Relaxed structures: Fd-3m C(110) on Pnma YF3(010)

3 cells of C(110) on 1 of YF3(010), with [1-1-2] along [001]; the film is strained by +3.3% and −0.4% in the plane and −0.1% along its normal. The learned potential PET-MAD placed the film on the substrate, for up to three pairs of terminations. DFT then relaxed up to 6 Å on each side of the interface, with the rest of the substrate held and the rest of the film rigid, and the same atoms of each slab alone.

The strained slab of Fd-3m C(110) alone (C66H6), relaxed in r2SCAN+rVV10:
72
Lattice="4.3396 0 0 0 6.3697 0 0 0 26.88" pbc="T T F"
C 2.68 0.282 6.811
C 3.949 0.953 6.816
C 4.126 2.405 6.807
C 1.054 3.076 6.812
C 1.232 4.528 6.811
C 2.5 5.2 6.81
C 0.448 0.331 7.862
C 1.841 0.901 7.856
C 1.894 2.45 7.855
C 3.286 3.026 7.85
C 3.345 4.577 7.852
C 0.396 5.153 7.856
C 4.04 2.478 9.149
C 2.595 0.349 9.151
C 4.034 0.887 9.155
C 1.143 3.008 9.151
C 1.147 4.599 9.151
C 2.589 5.127 9.151
C 0.423 0.353 10.401
C 1.869 0.881 10.401
C 1.869 2.476 10.401
C 3.316 3.005 10.401
C 3.316 4.599 10.401
C 0.423 5.128 10.401
C 2.592 0.353 11.658
C 4.039 0.881 11.659
C 4.039 2.476 11.658
C 1.146 3.005 11.659
C 1.146 4.599 11.658
C 2.592 5.128 11.659
C 0.423 0.353 12.916
C 1.869 0.881 12.916
C 1.869 2.476 12.916
C 3.316 3.005 12.916
C 3.316 4.599 12.916
C 0.423 5.128 12.916
C 2.592 0.353 14.173
C 4.039 0.881 14.174
C 4.039 2.476 14.173
C 1.146 3.005 14.174
C 1.146 4.599 14.173
C 2.592 5.128 14.174
C 0.423 0.353 15.431
C 1.869 0.881 15.431
C 1.869 2.476 15.431
C 3.316 3.005 15.431
C 3.316 4.599 15.431
C 0.423 5.128 15.431
C 2.592 0.353 16.683
C 4.04 0.881 16.683
C 4.039 2.477 16.683
C 1.146 3.004 16.683
C 1.146 4.6 16.683
C 2.593 5.128 16.683
C 0.426 0.35 17.938
C 1.867 0.884 17.938
C 1.873 2.474 17.938
C 3.314 3.007 17.938
C 3.32 4.597 17.938
C 0.421 5.13 17.938
C 2.608 0.333 19.161
C 4.027 0.901 19.162
C 4.054 2.456 19.161
C 1.134 3.024 19.162
C 1.161 4.579 19.161
C 2.58 5.147 19.162
H 0.187 0.569 20.075
H 2.114 0.667 20.077
H 1.633 2.692 20.075
H 3.561 2.79 20.077
H 3.08 4.816 20.075
H 0.668 4.914 20.077
